Relaxed structures from a DFT study of the gas-phase protolysis MoCl5 + HCOOH → Mo(HCOO)Cl4 + HCl

They can include metastable forms and fragments. Learned potentials proposed many of the starting structures.

A free molecule (1 C, 4 Cl, 1 H, 1 Mo and 2 O atoms, doublet), relaxed in ωB97X-D3(BJ):
9
pbc="F F F"
Mo -0.052 -0.554 -0.658
Cl -2.299 -0.219 -0.512
Cl -0.443 -2.709 -1.074
Cl 0.302 0.375 -2.599
Cl 2.094 -1.091 -0.128
O -0.153 -0.155 1.379
C 0.105 1.094 1.278
H 0.151 1.719 2.185
O 0.294 1.541 0.128

The reactants' complex (1 C, 5 Cl, 2 H, 1 Mo and 2 O atoms, doublet), relaxed in ωB97X-D3(BJ):
11
pbc="F F F"
Mo 0.735 -0.648 -0.881
Cl 2.593 0.5 -1.456
Cl 1.669 -1.486 0.977
Cl -1.264 -1.797 -0.233
Cl -0.6 0.669 -2.127
Cl 1.176 -2.261 -2.334
O 0.33 1.01 0.567
C -0.621 1.315 1.282
H -0.584 2.24 1.881
O -1.726 0.652 1.43
H -1.709 -0.193 0.892

A free molecule (1 C, 4 Cl, 1 H, 1 Mo and 2 O atoms, doublet), relaxed in ωB97X-V:
9
pbc="F F F"
Mo -0.045 -0.519 -0.672
Cl -2.301 -0.139 -0.599
Cl -0.458 -2.704 -0.884
Cl 0.305 0.393 -2.634
Cl 2.142 -1.016 -0.213
O -0.162 -0.208 1.379
C 0.094 1.037 1.291
H 0.143 1.666 2.196
O 0.283 1.49 0.137
